Relaxed structures: YOI on HfS2

In the stack, the two sheets are strained by up to about 3% to share a cell.

The stack (Hf16I24O24S32Y24), relaxed in r2SCAN+rVV10:
120
Lattice="12.4827 0 0 5.626 14.7084 0 0 0 26.4272" pbc="T T F"
S 5.132 1.822 7.008
S 11.371 1.82 7.006
S 1.938 3.663 7.006
S 8.175 3.66 7.008
S 4.98 5.498 7.008
S 11.221 5.501 7.004
S 8.022 7.337 7.005
S 14.265 7.336 7.007
S 4.825 9.177 7.005
S 11.068 9.176 7.004
S 7.868 11.014 7.005
S 14.11 11.014 7.007
S 10.914 12.853 7.004
S 17.152 12.854 7.004
S 7.714 14.691 7.005
S 13.955 14.693 7.008
Hf 6.241 -0.001 8.44
Hf 3.044 1.838 8.436
Hf 9.285 1.838 8.439
Hf 6.087 3.677 8.439
Hf 12.329 3.678 8.434
Hf 2.889 5.516 8.439
Hf 9.132 5.518 8.436
Hf 5.934 7.355 8.439
Hf 12.174 7.354 8.437
Hf 8.977 9.193 8.436
Hf 15.219 9.193 8.439
Hf 5.78 11.033 8.438
Hf 12.021 11.031 8.437
Hf 8.823 12.869 8.435
Hf 15.065 12.87 8.44
Hf 5.625 14.707 8.435
S 0.954 1.853 9.848
S 4.15 0.011 9.862
S 10.394 0.016 9.878
S 7.197 1.855 9.881
S 3.998 3.692 9.878
S 10.244 3.697 9.856
S 7.045 5.535 9.869
S 13.28 5.531 9.871
S 3.846 7.37 9.876
S 10.081 7.374 9.867
S 6.885 9.215 9.866
S 13.131 9.205 9.87
S 9.935 11.043 9.867
S 16.172 11.05 9.874
S 6.738 12.886 9.87
S 12.974 12.885 9.872
I 4.71 0.79 13.442
I 9.799 3.229 13.448
I 6.109 4.457 13.435
I 2.423 5.686 13.433
I 11.217 6.908 13.436
I 7.523 8.13 13.435
I 3.828 9.36 13.431
I 12.614 10.594 13.432
I 8.919 11.818 13.435
I 5.228 13.04 13.431
I 14.024 14.268 13.43
I 1.014 2.011 13.453
Y 10.946 0.782 15.341
Y 7.254 2.009 15.34
Y 3.564 3.235 15.341
Y 12.354 4.461 15.341
Y 8.66 5.686 15.341
Y 4.968 6.911 15.34
Y 13.76 8.136 15.34
Y 10.068 9.363 15.34
Y 6.375 10.589 15.34
Y 15.166 11.815 15.339
Y 11.475 13.04 15.34
Y 7.782 14.265 15.341
O 0.31 0.17 16.439
O 6.552 0.17 16.426
O 2.86 1.395 16.426
O 9.101 1.395 16.44
O 5.408 2.621 16.439
O 11.65 2.621 16.427
O 1.717 3.848 16.439
O 7.958 3.848 16.427
O 4.266 5.073 16.426
O 10.507 5.073 16.439
O 6.815 6.298 16.438
O 13.057 6.299 16.426
O 3.123 7.525 16.439
O 9.365 7.525 16.426
O 5.673 8.75 16.425
O 11.914 8.75 16.438
O 8.221 9.975 16.437
O 14.463 9.976 16.425
O 4.53 11.202 16.438
O 10.771 11.202 16.426
O 7.078 12.427 16.426
O 13.32 12.427 16.438
O 9.628 13.652 16.438
O 15.869 13.652 16.426
Y 4.705 0.783 17.524
Y 1.013 2.009 17.524
Y 9.804 3.234 17.524
Y 6.112 4.46 17.524
Y 2.42 5.686 17.524
Y 11.21 6.911 17.524
Y 7.518 8.137 17.524
Y 3.826 9.363 17.524
Y 12.617 10.589 17.524
Y 8.925 11.814 17.524
Y 5.233 13.04 17.524
Y 14.023 14.266 17.524
I 10.947 0.783 19.43
I 7.255 2.008 19.43
I 3.563 3.234 19.43
I 12.353 4.46 19.43
I 8.661 5.686 19.43
I 4.969 6.911 19.43
I 13.76 8.137 19.43
I 10.068 9.363 19.43
I 6.376 10.588 19.43
I 15.166 11.814 19.43
I 11.474 13.04 19.43
I 7.782 14.265 19.43
